Relaxed crystal structures

CsBrF4 (I4/mcm), relaxed in PBE:
{"group": "I4/mcm", "cell": {"a": 6.906, "c": 12.096}, "sites": [["Cs", "4a", 0, 0, 0.25], ["Br", "4d", 0, 0.5, 0], ["F", "16l", 0.1403, 0.6403, 0.113]]}

CsBiF6 (Fm-3m), relaxed in PBE:
{"group": "Fm-3m", "cell": {"a": 10.092}, "sites": [["Cs", "4b", 0.5, 0.5, 0.5], ["Bi", "4a", 0, 0, 0], ["F", "24e", 0.2015, 0, 0]]}

CsBiF6 (Cmcm), relaxed in PBE:
{"group": "Cmcm", "cell": {"a": 7.903, "b": 14.798, "c": 10.066}, "sites": [["Cs", "4c", 0, 0.8548, 0.25], ["Bi", "4c", 0, 0.147, 0.25], ["F", "8g", 0.1769, 0.0473, 0.25], ["F", "8g", 0.1835, 0.2433, 0.25], ["F", "8f", 0, 0.1483, 0.0477]]}

CsSbF6 (Cmcm), relaxed in PBE:
{"group": "Cmcm", "cell": {"a": 7.737, "b": 14.554, "c": 9.885}, "sites": [["Cs", "4c", 0, 0.8551, 0.25], ["Sb", "4c", 0, 0.1474, 0.25], ["F", "8g", 0.1729, 0.0526, 0.25], ["F", "8g", 0.1763, 0.2405, 0.25], ["F", "8f", 0, 0.1481, 0.0554]]}
